Relaxed surfaces of SiSc7Pd40Sn8 (I4/mmm)

Miller indices refer to the conventional cell with roughly a = 11.3 Å, c = 14.8 Å. A slab's termination, or an adsorbate's site, needn't be the most stable one. Unless it was free, the lattice is the bulk crystal's, which may come from another functional.

A (101) slab (80 Pd, 14 Sc, 2 Si and 16 Sn atoms), relaxed in r2SCAN with the first 56 atoms held:
112
Lattice="10.8916 0 0 4.9166 9.7188 0 0 0 30.8103" pbc="T T F"
Pd 8.793 0.374 11.92
Pd 4.404 2.708 11.922
Pd 4.303 7.678 11.92
Sc 5.975 0.27 12.002
Sc 2.939 5.21 12.002
Pd 12.392 7.618 12.048
Pd 3.157 0.234 12.128
Pd 1.634 2.711 12.128
Pd 7.142 2.764 12.127
Sn 9.838 2.792 12.082
Pd 5.69 5.125 12.127
Pd 11.066 5.145 12.097
Sn 6.933 7.518 12.082
Pd 9.587 7.552 12.097
Pd 10.316 1.31 14.213
Pd 5.826 8.614 14.213
Pd 7.546 1.118 14.288
Sn 2.112 1.298 14.306
Pd 4.808 1.329 14.263
Pd 3.357 3.69 14.263
Si 5.975 3.673 14.288
Pd 8.593 3.656 14.313
Pd 7.142 6.017 14.313
Sn 9.838 6.048 14.27
Pd 4.404 6.228 14.288
Sc 13.879 8.533 14.288
Pd 12.526 6.037 14.362
Pd 11.041 8.452 14.362
Pd 6.26 2.222 16.449
Pd 4.808 4.583 16.449
Pd 10.316 4.636 16.448
Pd 8.793 7.112 16.448
Pd 11.776 2.201 16.479
Sn 13.004 4.554 16.493
Pd 15.367 9.447 16.528
Pd 7.28 9.514 16.479
Sn 9.934 9.547 16.493
Sc 9.012 2.137 16.574
Sc 5.975 7.076 16.574
Pd 7.546 4.639 16.653
Pd 14.048 6.973 16.656
Pd 12.564 9.388 16.656
Pd 3.843 0.705 18.707
Pd 2.363 3.111 18.707
Sn 5.017 3.085 18.681
Pd 11.801 5.548 18.684
Pd 10.278 8.025 18.684
Sc 1.058 0.651 18.787
Pd 10.45 3.09 18.787
Sc 8.963 5.51 18.787
Pd 7.475 7.93 18.787
Pd 9.166 0.597 18.867
Pd 7.647 2.995 18.89
Pd 6.124 5.472 18.89
Pd 4.67 7.909 18.867
Sn 12.908 7.936 18.893
Sn 6.977 0.946 7.429
Sn 3.994 5.799 7.429
Pd 4.262 0.981 7.496
Pd 2.8 3.36 7.496
Pd 12.167 5.835 7.478
Pd 10.699 8.223 7.478
Pd 1.511 0.929 7.635
Pd 9.621 0.935 7.601
Pd 9.416 5.789 7.601
Pd 5.178 8.163 7.601
Pd 8.118 3.316 7.704
Sc 10.907 3.362 7.677
Pd 6.623 5.748 7.704
Sc 7.923 8.215 7.677
Pd 5.83 1.886 9.682
Pd 4.314 4.351 9.682
Pd 13.703 6.747 9.67
Sn 14.835 9.12 9.705
Pd 12.206 9.181 9.67
Sc 2.986 1.835 9.799
Pd 12.404 4.269 9.786
Sc 10.92 6.714 9.779
Pd 9.408 9.141 9.786
Pd 11.053 1.796 9.911
Pd 9.599 4.239 9.886
Sn 6.933 4.262 9.883
Pd 8.116 6.652 9.886
Pd 6.592 9.052 9.911
Pd 5.384 1.641 20.889
Pd 3.895 4.064 20.889
Pd 10.401 6.395 20.936
Pd 2.555 1.571 21.038
Sc 11.933 3.934 21.001
Pd 13.17 6.407 21.026
Sc 8.897 8.872 21.001
Pd 11.662 8.86 21.026
Sn 8.037 1.507 21.114
Pd 10.647 1.485 21.12
Sn 4.973 6.492 21.114
Pd 6.131 8.831 21.12
Pd 9.147 3.928 21.179
Pd 7.634 6.388 21.179
Si 11.955 7.35 22.93
Sc 4.058 2.495 23.13
Pd 5.449 0.217 23.233
Pd 6.875 2.606 23.162
Pd 2.653 4.764 23.233
Pd 5.428 4.958 23.162
Pd 12.086 2.437 23.3
Pd 10.886 5.074 23.272
Pd 14.487 7.305 23.26
Pd 9.442 7.423 23.272
Pd 13.058 9.629 23.26
Pd 7.63 9.684 23.3
Sn 8.1 4.98 23.417
Sn 15.752 9.684 23.357

A (101) slab (80 Pd, 14 Sc, 2 Si and 16 Sn atoms), relaxed in r2SCAN with the first 56 atoms held:
112
Lattice="10.8916 0 0 4.9166 9.7188 0 0 0 30.8701" pbc="T T F"
Pd 4.808 1.329 12.029
Pd 10.316 1.31 11.98
Pd 3.357 3.69 12.029
Sn 9.838 6.048 12.037
Pd 5.826 8.614 11.98
Pd 7.546 1.118 12.055
Sn 2.112 1.298 12.073
Si 5.975 3.673 12.055
Pd 8.593 3.656 12.08
Pd 7.142 6.017 12.08
Pd 12.526 6.037 12.129
Pd 4.404 6.228 12.055
Pd 11.041 8.452 12.129
Sc 13.879 8.533 12.055
Pd 6.26 2.222 14.215
Pd 11.776 2.201 14.245
Pd 4.808 4.583 14.215
Pd 10.316 4.636 14.215
Pd 8.793 7.112 14.215
Pd 7.28 9.514 14.245
Sc 9.012 2.137 14.341
Sn 13.004 4.554 14.26
Sc 5.975 7.076 14.341
Pd 15.367 9.447 14.295
Sn 9.934 9.547 14.26
Pd 7.546 4.639 14.42
Pd 14.048 6.973 14.422
Pd 12.564 9.388 14.422
Sn 5.017 3.085 16.448
Pd 3.843 0.705 16.473
Pd 2.363 3.111 16.473
Pd 11.801 5.548 16.451
Pd 10.278 8.025 16.451
Pd 9.166 0.597 16.634
Sc 1.058 0.651 16.554
Pd 10.45 3.09 16.554
Sc 8.963 5.51 16.554
Pd 4.67 7.909 16.634
Pd 7.475 7.93 16.554
Pd 7.647 2.995 16.657
Pd 6.124 5.472 16.657
Sn 12.908 7.936 16.659
Pd 5.361 1.632 18.685
Pd 3.877 4.047 18.685
Pd 10.379 6.381 18.687
Sn 7.991 1.473 18.847
Pd 2.558 1.573 18.812
Sc 11.95 3.944 18.766
Sn 4.921 6.466 18.847
Sc 8.914 8.883 18.766
Pd 10.645 1.506 18.862
Pd 9.132 3.908 18.893
Pd 7.609 6.384 18.893
Pd 13.117 6.437 18.892
Pd 6.149 8.819 18.862
Pd 11.665 8.798 18.892
Sn 14.855 9.133 7.427
Pd 5.802 1.844 7.522
Pd 4.265 4.345 7.522
Pd 13.66 6.701 7.469
Pd 12.145 9.164 7.469
Pd 12.399 4.249 7.609
Sn 6.969 4.284 7.633
Pd 9.615 4.258 7.632
Pd 8.14 6.657 7.632
Pd 9.388 9.145 7.609
Sc 2.946 1.811 7.682
Pd 11.074 1.778 7.725
Sc 10.908 6.706 7.652
Pd 6.585 9.079 7.725
Pd 8.794 0.381 9.669
Pd 4.387 2.697 9.693
Pd 4.309 7.675 9.669
Sc 5.979 0.262 9.77
Sn 9.802 2.797 9.823
Sc 2.932 5.217 9.77
Sn 6.921 7.484 9.823
Pd 12.4 7.623 9.8
Pd 3.153 0.217 9.927
Pd 1.617 2.715 9.927
Pd 7.125 2.769 9.907
Pd 5.687 5.108 9.907
Pd 11.057 5.146 9.871
Pd 9.584 7.543 9.871
Sn 0.006 0.003 21.043
Pd 5.436 0.207 21.027
Sc 4.039 2.483 21.039
Pd 6.908 2.581 20.963
Pd 2.639 4.758 21.027
Pd 5.422 4.999 20.963
Pd 10.783 4.989 21.035
Si 11.903 7.318 20.968
Pd 9.32 7.37 21.035
Sn 8.116 4.989 21.088
Pd 14.535 7.318 21.101
Pd 13.092 9.667 21.101
Pd 12.066 2.403 21.161
Pd 7.591 9.682 21.161
Pd 9.855 1.154 23.14
Pd 12.329 6.002 23.094
Pd 5.479 8.273 23.14
Pd 10.921 8.292 23.094
Sc 7.051 1.095 23.23
Pd 5.554 3.415 23.245
Pd 8.358 3.491 23.232
Sc 4.16 5.798 23.23
Pd 6.888 5.882 23.232
Sn 11.006 3.569 23.337
Sn 8.153 8.21 23.337
Pd 4.278 0.979 23.379
Pd 2.805 3.375 23.379
Pd 13.633 8.381 23.449

A (001) slab (80 Pd, 14 Sc, 2 Si and 16 Sn atoms), relaxed in r2SCAN:
112
Lattice="11.4086 0 0 0 11.4086 0 0 0 29.3927" pbc="T T F"
Sn 2.802 0 7.563
Sn 8.606 0 7.563
Sn 0 2.802 7.563
Sn 0 8.606 7.563
Pd 4.33 1.518 9.076
Pd 7.078 1.518 9.076
Pd 1.518 4.33 9.076
Pd 9.891 4.33 9.076
Pd 1.518 7.078 9.076
Pd 9.891 7.078 9.076
Pd 4.33 9.891 9.076
Pd 7.078 9.891 9.076
Pd 4.293 4.293 9.15
Pd 7.115 4.293 9.15
Pd 4.293 7.115 9.15
Pd 7.115 7.115 9.15
Pd 1.381 1.381 9.348
Pd 10.028 1.381 9.348
Pd 1.381 10.028 9.348
Pd 10.028 10.028 9.348
Si 0 0 11.016
Pd 3.054 0 11.025
Sc 5.704 0 11.033
Pd 8.355 0 11.025
Sc 2.923 2.923 11.038
Sc 8.486 2.923 11.038
Pd 0 3.054 11.025
Sc 0 5.704 11.033
Sc 5.704 5.704 11.005
Pd 0 8.355 11.025
Sc 2.923 8.486 11.038
Sc 8.486 8.486 11.038
Pd 5.704 2.856 11.066
Pd 2.856 5.704 11.066
Pd 8.553 5.704 11.066
Pd 5.704 8.553 11.066
Pd 1.386 1.386 12.725
Pd 10.022 1.386 12.725
Pd 1.386 10.022 12.725
Pd 10.022 10.022 12.725
Pd 4.297 1.463 13.046
Pd 7.111 1.463 13.046
Pd 1.463 4.297 13.046
Pd 4.298 4.298 13.025
Pd 7.11 4.298 13.025
Pd 9.946 4.297 13.046
Pd 1.463 7.111 13.046
Pd 4.298 7.11 13.025
Pd 7.11 7.11 13.025
Pd 9.946 7.111 13.046
Pd 4.297 9.946 13.046
Pd 7.111 9.946 13.046
Sn 2.76 0 14.59
Sn 8.649 0 14.59
Sn 0 2.76 14.59
Sn 0 8.649 14.59
Sn 5.704 2.945 14.803
Sn 2.945 5.704 14.803
Sn 8.464 5.704 14.803
Sn 5.704 8.464 14.803
Pd 4.241 1.407 16.347
Pd 7.167 1.407 16.347
Pd 1.407 4.241 16.347
Pd 10.002 4.241 16.347
Pd 1.407 7.167 16.347
Pd 10.002 7.167 16.347
Pd 4.241 10.002 16.347
Pd 7.167 10.002 16.347
Pd 1.406 1.406 16.368
Pd 10.002 1.406 16.368
Pd 1.406 10.002 16.368
Pd 10.002 10.002 16.368
Pd 4.318 4.318 16.668
Pd 7.091 4.318 16.668
Pd 4.318 7.091 16.668
Pd 7.091 7.091 16.668
Pd 2.849 0 18.327
Pd 8.56 0 18.327
Pd 0 2.849 18.327
Pd 0 8.56 18.327
Sc 0 0 18.387
Sc 5.704 0 18.359
Pd 5.704 2.651 18.368
Sc 2.782 2.782 18.355
Sc 8.627 2.782 18.355
Sc 0 5.704 18.359
Pd 2.651 5.704 18.368
Si 5.704 5.704 18.377
Pd 8.758 5.704 18.368
Sc 2.782 8.627 18.355
Sc 8.627 8.627 18.355
Pd 5.704 8.758 18.368
Pd 4.323 4.323 20.044
Pd 7.085 4.323 20.044
Pd 4.323 7.085 20.044
Pd 7.085 7.085 20.044
Pd 1.411 1.411 20.242
Pd 9.997 1.411 20.242
Pd 1.411 9.997 20.242
Pd 9.997 9.997 20.242
Pd 4.186 1.374 20.317
Pd 7.222 1.374 20.317
Pd 1.374 4.186 20.317
Pd 10.034 4.186 20.317
Pd 1.374 7.222 20.317
Pd 10.034 7.222 20.317
Pd 4.186 10.034 20.317
Pd 7.222 10.034 20.317
Sn 5.704 2.902 21.83
Sn 2.902 5.704 21.83
Sn 8.506 5.704 21.83
Sn 5.704 8.506 21.83

A (110) slab (80 Pd, 14 Sc, 2 Si and 16 Sn atoms), relaxed in r2SCAN with the first 56 atoms held:
112
Lattice="10.8916 0 0 -1.0584 10.8401 0 0 0 29.0744" pbc="T T F"
Pd 6.487 3.995 11.436
Pd 3.346 6.845 11.436
Pd 9.392 1.361 11.532
Pd 0.441 9.48 11.532
Pd 6.589 1.222 11.554
Pd 1.305 1.439 11.56
Sn 3.959 1.445 11.596
Sn 1.054 4.081 11.596
Pd 3.75 4.134 11.597
Pd 9.258 4.164 11.554
Pd 0.576 6.676 11.554
Pd 6.083 6.706 11.597
Sn 8.78 6.759 11.596
Sn 5.874 9.395 11.596
Pd 8.528 9.401 11.56
Pd 3.245 9.618 11.554
Sc 0 0 13.557
Pd 2.784 0.097 13.557
Sc 7.953 2.666 13.557
Pd -0.174 2.781 13.557
Pd 5.201 2.817 13.557
Si 4.917 5.42 13.557
Pd 7.535 5.39 13.557
Pd 2.298 5.451 13.557
Pd 4.632 8.023 13.557
Pd 10.008 8.059 13.557
Sc 1.88 8.175 13.557
Pd 7.049 10.743 13.557
Sn 3.959 1.445 15.519
Sn 1.054 4.081 15.519
Pd 3.75 4.134 15.517
Pd 6.083 6.706 15.517
Sn 8.78 6.759 15.519
Sn 5.874 9.395 15.519
Pd 6.589 1.222 15.561
Pd 1.305 1.439 15.555
Pd 9.392 1.361 15.582
Pd 9.258 4.164 15.561
Pd 0.576 6.676 15.561
Pd 8.528 9.401 15.555
Pd 0.441 9.48 15.582
Pd 3.245 9.618 15.561
Pd 6.487 3.995 15.678
Pd 3.346 6.845 15.678
Sc 0 0 17.525
Pd 2.818 0.125 17.565
Pd 5.066 2.603 17.616
Sc 7.904 2.71 17.591
Pd -0.149 2.817 17.565
Pd 2.098 5.295 17.616
Pd 7.735 5.545 17.616
Pd 9.983 8.023 17.565
Sc 1.929 8.13 17.591
Pd 4.767 8.237 17.616
Pd 7.015 10.715 17.565
Sc 4.917 5.42 17.657
Sn 3.945 1.356 7.383
Sn 0.966 4.058 7.383
Sn 8.867 6.782 7.383
Sn 5.888 9.484 7.383
Pd 3.588 3.955 7.523
Pd 6.246 6.885 7.523
Pd 6.566 1.227 7.59
Pd 1.329 1.465 7.582
Pd 6.43 4.047 7.612
Pd 9.25 4.186 7.59
Pd 0.584 6.654 7.59
Pd 3.403 6.793 7.612
Pd 8.505 9.375 7.582
Pd 3.268 9.613 7.59
Pd 9.398 1.355 7.665
Pd 0.435 9.485 7.665
Sc 4.917 5.42 9.423
Sc 0 0 9.531
Pd 2.843 0.149 9.546
Pd 5.056 2.601 9.508
Sc 7.919 2.696 9.52
Pd -0.128 2.844 9.546
Pd 2.097 5.285 9.508
Pd 7.736 5.555 9.508
Pd 9.961 7.996 9.546
Sc 1.914 8.144 9.52
Pd 4.777 8.239 9.508
Pd 6.99 10.691 9.546
Pd 9.386 1.366 19.447
Pd 0.448 9.474 19.447
Pd 1.3 1.433 19.533
Pd 8.533 9.407 19.533
Pd 6.58 1.235 19.649
Pd 3.586 3.953 19.647
Pd 6.419 4.057 19.556
Pd 9.243 4.171 19.649
Pd 0.59 6.669 19.649
Pd 3.414 6.783 19.556
Pd 6.248 6.887 19.647
Pd 3.253 9.605 19.649
Sn 3.924 1.339 19.815
Sn 0.952 4.036 19.815
Sn 8.882 6.804 19.815
Sn 5.909 9.501 19.815
Si 0 0 21.094
Sc 7.922 2.693 21.43
Sc 1.911 8.147 21.43
Sc 4.917 5.42 21.455
Pd 8.529 0.079 21.644
Pd 10.583 2.344 21.644
Pd -0.75 8.496 21.644
Pd 1.305 10.761 21.644
Pd 5.258 2.789 21.672
Pd 7.568 5.336 21.672
Pd 2.265 5.504 21.672
Pd 4.575 8.051 21.672

A (112) slab (80 Pd, 14 Sc, 2 Si and 16 Sn atoms), relaxed in r2SCAN with the first 56 atoms held:
112
Lattice="10.8916 0 0 0 16.1341 0 0 0 24.6435" pbc="T T F"
Sc 9.972 0 10.241
Pd 1.967 4.059 10.178
Pd 1.943 8.067 10.214
Pd 7.318 8.067 10.178
Pd 1.967 12.075 10.178
Sc 10.021 4.034 10.285
Sc 10.07 8.067 10.33
Sc 10.021 12.101 10.285
Pd 1.832 0 10.392
Pd 7.208 0 10.356
Pd 7.183 4.008 10.392
Pd 7.183 12.126 10.392
Sn 6.076 6.106 11.55
Sn 6.076 10.028 11.55
Pd 0.546 2.121 11.57
Pd 0.617 6.042 11.635
Pd 3.422 6.07 11.556
Pd 0.617 10.092 11.635
Pd 3.422 10.064 11.556
Pd 0.546 14.013 11.57
Pd 3.284 1.96 11.709
Sn 5.98 1.961 11.656
Pd 8.667 2.003 11.739
Pd 8.667 14.131 11.739
Pd 3.284 14.174 11.709
Sn 5.98 14.173 11.656
Pd 8.705 6.064 11.773
Pd 8.705 10.07 11.773
Pd 4.935 4.059 12.87
Pd 4.901 8.067 12.898
Pd 4.935 12.075 12.87
Si 2.117 0 12.995
Pd 4.735 0 13.026
Pd 10.39 0 12.965
Sc 2.117 4.1 12.995
Sc 2.117 8.067 12.995
Sc 2.117 12.034 12.995
Pd 10.19 4.059 13.12
Pd 10.224 8.067 13.092
Pd 10.19 12.075 13.12
Pd 6.42 6.064 14.217
Pd 6.42 10.07 14.217
Pd 0.95 1.96 14.281
Pd 6.458 2.003 14.251
Sn 9.145 1.961 14.335
Pd 6.458 14.131 14.251
Pd 0.95 14.174 14.281
Sn 9.145 14.173 14.335
Pd 3.688 2.121 14.42
Pd 3.617 6.042 14.356
Pd 0.812 6.07 14.434
Sn 9.049 6.106 14.44
Sn 9.049 10.028 14.44
Pd 0.812 10.064 14.434
Pd 3.617 10.092 14.356
Pd 3.688 14.013 14.42
Pd 9.757 0 7.556
Pd 9.834 4.004 7.608
Pd 9.268 8.067 7.554
Pd 9.834 12.131 7.608
Pd 4.501 8.067 7.654
Pd 4.341 0 7.804
Sc 7.104 0 7.764
Sc 7.11 4.005 7.782
Sc 7.11 12.129 7.782
Pd 4.302 4.007 7.931
Si 6.919 8.067 7.912
Pd 4.302 12.128 7.931
Pd 0.386 1.974 8.795
Pd 0.353 6.141 8.794
Sn 3.039 6.126 8.768
Pd 0.353 9.994 8.794
Sn 3.039 10.009 8.768
Pd 0.386 14.16 8.795
Sn 3.021 1.952 8.941
Pd 8.517 2.019 8.889
Pd 8.527 5.957 8.933
Pd 5.801 6.067 8.884
Pd 5.801 10.067 8.884
Pd 8.527 10.177 8.933
Pd 8.517 14.115 8.889
Sn 3.021 14.182 8.941
Pd 5.751 1.995 8.986
Pd 5.751 14.14 8.986
Pd 2.401 0 15.557
Pd 7.908 4.013 15.586
Pd 7.908 12.122 15.586
Pd 7.932 0 15.699
Sc 5.108 4.033 15.68
Sc 5.09 8.067 15.685
Sc 5.108 12.101 15.68
Sc 5.184 0 15.753
Pd 2.25 4.028 15.82
Pd 2.272 8.067 15.812
Pd 7.85 8.067 15.763
Pd 2.25 12.106 15.82
Pd 9.375 2.056 16.903
Pd 6.497 5.991 16.937
Pd 6.497 10.143 16.937
Pd 9.375 14.078 16.903
Sn 1.076 1.905 16.976
Pd 6.526 2.047 16.96
Pd 9.336 5.989 16.984
Pd 9.336 10.145 16.984
Pd 6.526 14.087 16.96
Sn 1.076 14.23 16.976
Pd 3.771 1.967 17.12
Pd 3.761 6.049 17.09
Sn 1.042 6.051 17.103
Sn 1.042 10.083 17.103
Pd 3.761 10.085 17.09
Pd 3.771 14.167 17.12
